Relaxed structures: Pm-3m KMgF3(100) on P63/mmc MoS2(0001)

5 cells of KMgF3(100) on 9 of MoS2(0001), with [011] along [1-100]; the film is strained by +2.3% and −1.6% in the plane and +0.0% along its normal. The learned potential PET-MAD placed the film on the substrate, for up to three pairs of terminations. DFT then relaxed up to 6 Å on each side of the interface, with the rest of the substrate held and the rest of the film rigid, and the same atoms of each slab alone.

The strained slab of Pm-3m KMgF3(100) alone (75 F, 25 K and 25 Mg atoms), relaxed in r2SCAN+rVV10:
125
Lattice="0 5.4989 0 -14.2865 -2.7494 0 0 0 32" pbc="T T F"
F -13.899 -2.317 7.062
F -13.897 0.435 7.065
F -11.039 0.434 7.063
F -8.183 0.433 7.065
F -5.326 0.434 7.063
F -2.468 0.436 7.065
F -11.041 3.184 7.065
F -8.183 3.181 7.062
F -5.324 3.187 7.066
F -2.466 3.185 7.066
Mg -9.61 -0.941 7.175
Mg -12.468 1.809 7.176
Mg -6.753 1.81 7.176
Mg -1.038 1.809 7.175
Mg -3.895 4.56 7.176
K -12.464 -0.939 9.051
F -9.611 -0.941 9.111
K -6.75 -0.936 9.053
F -12.467 1.809 9.112
K -9.613 1.81 9.055
F -6.754 1.809 9.113
K -3.89 1.812 9.055
F -1.038 1.809 9.112
F -3.895 4.561 9.112
K -1.04 4.556 9.053
F -13.895 -2.316 11.081
Mg -9.608 -0.941 11.09
F -13.894 0.434 11.081
F -11.037 0.434 11.081
F -8.181 0.433 11.083
F -5.324 0.432 11.082
F -2.467 0.436 11.083
Mg -12.466 1.809 11.09
Mg -6.751 1.808 11.091
Mg -1.035 1.809 11.091
F -11.039 3.185 11.082
F -8.181 3.183 11.081
F -5.321 3.181 11.083
F -2.464 3.185 11.081
Mg -3.894 4.558 11.09
K -12.466 -0.942 13.066
F -9.609 -0.941 13.066
K -6.752 -0.942 13.066
F -12.466 1.808 13.066
K -9.609 1.808 13.066
F -6.752 1.808 13.066
K -3.894 1.808 13.066
F -1.037 1.808 13.066
F -3.894 4.557 13.066
K -1.037 4.557 13.066
F -13.895 -2.316 15.041
Mg -9.609 -0.941 15.041
F -13.895 0.433 15.041
F -11.038 0.433 15.041
F -8.18 0.433 15.041
F -5.323 0.433 15.041
F -2.466 0.433 15.041
Mg -12.466 1.808 15.041
Mg -6.752 1.808 15.041
Mg -1.037 1.808 15.041
F -11.038 3.183 15.041
F -8.18 3.183 15.041
F -5.323 3.183 15.041
F -2.466 3.183 15.041
Mg -3.894 4.557 15.041
K -12.466 -0.942 17.016
F -9.609 -0.941 17.016
K -6.752 -0.942 17.016
F -12.466 1.808 17.016
K -9.609 1.808 17.016
F -6.752 1.808 17.016
K -3.894 1.808 17.016
F -1.037 1.808 17.016
F -3.894 4.557 17.016
K -1.037 4.557 17.016
F -13.895 -2.316 18.991
Mg -9.609 -0.941 18.991
F -13.895 0.433 18.991
F -11.038 0.433 18.991
F -8.18 0.433 18.991
F -5.323 0.433 18.991
F -2.466 0.433 18.991
Mg -12.466 1.808 18.991
Mg -6.752 1.808 18.991
Mg -1.037 1.808 18.991
F -11.038 3.183 18.991
F -8.18 3.183 18.991
F -5.323 3.183 18.991
F -2.466 3.183 18.991
Mg -3.894 4.557 18.991
K -12.469 -0.943 20.962
F -9.61 -0.94 20.974
K -6.754 -0.943 20.962
F -12.467 1.809 20.974
K -9.612 1.807 20.962
F -6.752 1.809 20.974
K -3.897 1.807 20.962
F -1.038 1.809 20.974
F -3.895 4.559 20.974
K -1.04 4.556 20.962
F -13.895 -2.314 22.948
F -13.895 0.433 22.945
F -11.038 0.436 22.948
F -8.181 0.433 22.945
F -5.323 0.436 22.948
F -2.466 0.433 22.945
F -11.038 3.183 22.945
F -8.181 3.185 22.948
F -5.323 3.183 22.945
F -2.466 3.185 22.948
Mg -9.611 -0.94 22.963
Mg -12.468 1.809 22.963
Mg -6.754 1.809 22.963
Mg -1.039 1.809 22.963
Mg -3.896 4.558 22.963
K -12.465 -0.938 24.86
F -9.611 -0.939 24.938
K -6.751 -0.938 24.86
F -12.468 1.811 24.938
K -9.608 1.811 24.86
F -6.754 1.811 24.938
K -3.893 1.811 24.86
F -1.039 1.811 24.938
F -3.897 4.56 24.938
K -1.036 4.56 24.86

The interface (75 F, 25 K, 25 Mg, 36 Mo and 72 S atoms), relaxed in r2SCAN+rVV10:
233
Lattice="0 5.4989 0 -14.2865 -2.7494 0 0 0 56" pbc="T T F"
S -12.7 -1.832 6.749
S -9.526 -1.832 6.749
S -11.113 0.918 6.749
S -7.938 0.918 6.749
S -4.763 0.918 6.749
S -1.589 0.918 6.749
S -6.351 3.667 6.749
S -3.176 3.667 6.749
S -0.001 3.667 6.749
Mo -11.114 -0.916 8.305
Mo -7.939 -0.916 8.305
Mo -4.764 -0.916 8.305
Mo -12.701 1.833 8.305
Mo -9.527 1.833 8.305
Mo -6.352 1.833 8.305
Mo -3.177 1.833 8.305
Mo -0.002 1.833 8.305
Mo -1.59 4.583 8.305
S -12.701 -1.831 9.86
S -9.526 -1.831 9.86
S -11.114 0.918 9.86
S -7.939 0.918 9.86
S -4.764 0.918 9.86
S -1.589 0.918 9.86
S -6.352 3.668 9.86
S -3.177 3.668 9.86
S -0.002 3.668 9.86
S -11.112 -0.916 12.91
S -7.937 -0.916 12.91
S -4.762 -0.916 12.91
S -12.699 1.833 12.91
S -9.524 1.833 12.91
S -6.349 1.833 12.91
S -3.175 1.833 12.91
S 0 1.833 12.91
S -1.587 4.582 12.91
Mo -12.699 -1.833 14.466
Mo -9.524 -1.833 14.466
Mo -11.112 0.916 14.466
Mo -7.937 0.916 14.466
Mo -4.762 0.916 14.466
Mo -1.587 0.916 14.466
Mo -6.349 3.666 14.466
Mo -3.175 3.666 14.466
Mo 0 3.666 14.466
S -11.112 -0.916 16.021
S -7.937 -0.916 16.021
S -4.762 -0.916 16.021
S -12.699 1.833 16.021
S -9.524 1.833 16.021
S -6.349 1.833 16.021
S -3.175 1.833 16.021
S 0 1.833 16.021
S -1.587 4.582 16.021
S -12.699 -1.833 19.111
S -9.524 -1.833 19.111
S -11.112 0.916 19.111
S -7.937 0.916 19.111
S -4.762 0.916 19.111
S -1.587 0.916 19.111
S -6.349 3.666 19.111
S -3.175 3.666 19.111
S 0 3.666 19.111
Mo -11.112 -0.916 20.667
Mo -7.937 -0.916 20.667
Mo -4.762 -0.916 20.667
Mo -12.699 1.833 20.667
Mo -9.524 1.833 20.667
Mo -6.349 1.833 20.667
Mo -3.175 1.833 20.667
Mo 0 1.833 20.667
Mo -1.587 4.582 20.667
S -12.699 -1.833 22.223
S -9.524 -1.833 22.223
S -11.112 0.916 22.223
S -7.937 0.916 22.223
S -4.762 0.916 22.223
S -1.587 0.916 22.223
S -6.349 3.666 22.223
S -3.175 3.666 22.223
S 0 3.666 22.223
S -14.282 -0.919 25.295
S -11.109 -0.92 25.294
S -7.933 -0.919 25.295
S -12.693 1.829 25.295
S -9.52 1.83 25.295
S -6.344 1.83 25.295
S -3.172 1.829 25.295
S -4.758 4.579 25.295
S -1.582 4.58 25.295
Mo -12.696 -1.837 26.85
Mo -14.282 0.914 26.85
Mo -7.932 0.915 26.849
Mo -1.584 0.915 26.849
Mo -9.521 3.663 26.85
Mo -6.346 3.662 26.849
Mo -3.169 3.662 26.85
Mo -11.105 0.912 26.85
Mo -4.758 0.913 26.85
S -14.282 -0.921 28.405
S -11.113 -0.918 28.404
S -7.933 -0.921 28.4
S -12.689 1.831 28.405
S -9.52 1.829 28.406
S -6.341 1.83 28.407
S -3.175 1.83 28.407
S -4.757 4.581 28.401
S -1.582 4.578 28.401
F -13.398 -2.308 31.364
F -10.538 0.444 31.364
F -4.825 0.449 31.365
F -7.683 3.181 31.363
F -1.968 3.183 31.364
K -13.397 0.438 31.455
K -1.968 0.449 31.456
K -7.682 0.451 31.456
K -10.538 3.185 31.455
K -4.823 3.178 31.455
Mg -13.397 -2.31 33.332
Mg -10.539 0.439 33.332
Mg -4.825 0.439 33.333
Mg -7.682 3.189 33.332
Mg -1.968 3.189 33.332
F -11.967 -0.936 33.361
F -9.11 -0.935 33.359
F -6.253 -0.936 33.357
F -11.969 1.813 33.361
F -9.111 1.815 33.364
F -6.254 1.814 33.365
F -3.396 1.814 33.365
F -0.538 1.815 33.363
F -3.397 4.563 33.358
F -0.54 4.564 33.359
F -13.397 -2.311 35.329
K -13.397 0.439 35.336
F -10.54 0.438 35.329
K -7.682 0.439 35.336
F -4.825 0.437 35.329
K -1.968 0.439 35.336
K -10.539 3.188 35.336
F -7.682 3.19 35.329
K -4.825 3.188 35.336
F -1.967 3.19 35.329
Mg -13.397 -2.311 37.31
F -11.968 -0.936 37.31
F -9.111 -0.936 37.31
F -6.254 -0.936 37.31
Mg -10.54 0.439 37.31
Mg -4.825 0.439 37.31
F -11.968 1.813 37.31
F -9.111 1.813 37.31
F -6.254 1.813 37.31
F -3.396 1.813 37.31
F -0.539 1.813 37.31
Mg -7.682 3.188 37.31
Mg -1.968 3.188 37.31
F -3.396 4.563 37.31
F -0.539 4.563 37.31
F -13.397 -2.311 39.285
K -13.397 0.439 39.285
F -10.54 0.439 39.285
K -7.682 0.439 39.285
F -4.825 0.439 39.285
K -1.968 0.439 39.285
K -10.54 3.188 39.285
F -7.682 3.188 39.285
K -4.825 3.188 39.285
F -1.968 3.188 39.285
Mg -13.397 -2.311 41.26
F -11.968 -0.936 41.26
F -9.111 -0.936 41.26
F -6.254 -0.936 41.26
Mg -10.54 0.439 41.26
Mg -4.825 0.439 41.26
F -11.968 1.813 41.26
F -9.111 1.813 41.26
F -6.254 1.813 41.26
F -3.396 1.813 41.26
F -0.539 1.813 41.26
Mg -7.682 3.188 41.26
Mg -1.968 3.188 41.26
F -3.396 4.563 41.26
F -0.539 4.563 41.26
F -13.397 -2.311 43.235
K -13.397 0.439 43.235
F -10.54 0.439 43.235
K -7.682 0.439 43.235
F -4.825 0.439 43.235
K -1.968 0.439 43.235
K -10.54 3.188 43.235
F -7.682 3.188 43.235
K -4.825 3.188 43.235
F -1.968 3.188 43.235
Mg -13.396 -2.31 45.211
F -11.97 -0.936 45.219
F -9.112 -0.937 45.22
F -6.255 -0.936 45.219
Mg -10.539 0.439 45.211
Mg -4.824 0.439 45.211
F -11.969 1.813 45.22
F -9.113 1.814 45.219
F -6.255 1.813 45.22
F -3.398 1.814 45.219
F -0.54 1.813 45.22
Mg -7.682 3.189 45.211
Mg -1.967 3.189 45.211
F -3.398 4.562 45.22
F -0.541 4.563 45.219
F -13.398 -2.309 47.19
K -13.399 0.441 47.248
F -10.541 0.44 47.19
K -7.684 0.441 47.248
F -4.826 0.44 47.19
K -1.97 0.441 47.248
K -10.542 3.19 47.248
F -7.684 3.189 47.19
K -4.827 3.19 47.248
F -1.969 3.189 47.19
Mg -13.399 -2.309 49.125
Mg -10.541 0.441 49.125
Mg -4.827 0.441 49.125
Mg -7.684 3.19 49.125
Mg -1.97 3.19 49.125
F -11.971 -0.935 49.234
F -9.113 -0.934 49.238
F -6.257 -0.935 49.234
F -11.97 1.816 49.238
F -9.114 1.814 49.234
F -6.256 1.816 49.238
F -3.399 1.814 49.234
F -0.541 1.816 49.238
F -3.398 4.565 49.238
F -0.542 4.564 49.234

The strained slab of Pm-3m KMgF3(100) alone (75 F, 25 K and 25 Mg atoms), relaxed in r2SCAN+rVV10:
125
Lattice="0 5.4989 0 -14.2865 -2.7494 0 0 0 32" pbc="T T F"
F -13.399 -2.315 7.064
K -13.398 0.435 7.143
F -10.541 0.435 7.064
K -7.683 0.435 7.143
F -4.827 0.435 7.064
K -1.968 0.435 7.143
K -10.54 3.185 7.143
F -7.684 3.184 7.064
K -4.826 3.185 7.143
F -1.97 3.184 7.064
Mg -13.398 -2.315 9.033
Mg -10.541 0.434 9.033
Mg -4.826 0.434 9.033
Mg -7.683 3.184 9.033
Mg -1.969 3.184 9.033
F -11.969 -0.94 9.057
F -9.112 -0.941 9.056
F -6.255 -0.94 9.057
F -11.97 1.809 9.056
F -9.112 1.809 9.057
F -6.255 1.809 9.056
F -3.398 1.809 9.057
F -0.541 1.809 9.056
F -3.398 4.558 9.056
F -0.54 4.558 9.057
F -13.398 -2.315 11.027
K -13.398 0.434 11.039
F -10.541 0.434 11.027
K -7.683 0.434 11.039
F -4.826 0.434 11.027
K -1.968 0.434 11.039
K -10.54 3.184 11.039
F -7.683 3.184 11.027
K -4.826 3.184 11.039
F -1.969 3.184 11.027
Mg -13.398 -2.316 13.01
F -11.969 -0.941 13.01
F -9.111 -0.941 13.01
F -6.254 -0.941 13.01
Mg -10.54 0.434 13.01
Mg -4.826 0.434 13.01
F -11.969 1.809 13.01
F -9.111 1.808 13.01
F -6.254 1.808 13.01
F -3.397 1.808 13.01
F -0.54 1.808 13.01
Mg -7.683 3.183 13.01
Mg -1.968 3.183 13.01
F -3.397 4.558 13.01
F -0.54 4.558 13.01
F -13.398 -2.316 14.985
K -13.398 0.434 14.985
F -10.54 0.434 14.985
K -7.683 0.434 14.985
F -4.826 0.434 14.985
K -1.968 0.434 14.985
K -10.54 3.183 14.985
F -7.683 3.183 14.985
K -4.826 3.183 14.985
F -1.968 3.183 14.985
Mg -13.398 -2.316 16.96
F -11.969 -0.941 16.96
F -9.111 -0.941 16.96
F -6.254 -0.941 16.96
Mg -10.54 0.434 16.96
Mg -4.826 0.434 16.96
F -11.969 1.809 16.96
F -9.111 1.808 16.96
F -6.254 1.808 16.96
F -3.397 1.808 16.96
F -0.54 1.808 16.96
Mg -7.683 3.183 16.96
Mg -1.968 3.183 16.96
F -3.397 4.558 16.96
F -0.54 4.558 16.96
F -13.398 -2.316 18.935
K -13.398 0.434 18.935
F -10.54 0.434 18.935
K -7.683 0.434 18.935
F -4.826 0.434 18.935
K -1.968 0.434 18.935
K -10.54 3.183 18.935
F -7.683 3.183 18.935
K -4.826 3.183 18.935
F -1.968 3.183 18.935
Mg -13.397 -2.315 20.911
F -11.971 -0.941 20.919
F -9.113 -0.942 20.92
F -6.256 -0.94 20.919
Mg -10.54 0.435 20.911
Mg -4.825 0.435 20.911
F -11.97 1.808 20.92
F -9.113 1.809 20.919
F -6.256 1.808 20.92
F -3.399 1.809 20.919
F -0.541 1.808 20.92
Mg -7.682 3.184 20.911
Mg -1.968 3.184 20.911
F -3.398 4.557 20.92
F -0.541 4.558 20.919
F -13.399 -2.314 22.89
K -13.4 0.436 22.948
F -10.542 0.435 22.89
K -7.685 0.436 22.948
F -4.827 0.435 22.89
K -1.97 0.436 22.948
K -10.542 3.185 22.948
F -7.684 3.185 22.89
K -4.828 3.185 22.948
F -1.97 3.185 22.89
Mg -13.399 -2.314 24.825
Mg -10.542 0.436 24.825
Mg -4.827 0.436 24.825
Mg -7.685 3.185 24.825
Mg -1.97 3.185 24.825
F -11.972 -0.94 24.934
F -9.114 -0.939 24.938
F -6.257 -0.94 24.934
F -11.971 1.811 24.938
F -9.115 1.809 24.934
F -6.257 1.811 24.938
F -3.4 1.809 24.934
F -0.542 1.811 24.938
F -3.399 4.56 24.938
F -0.543 4.559 24.934
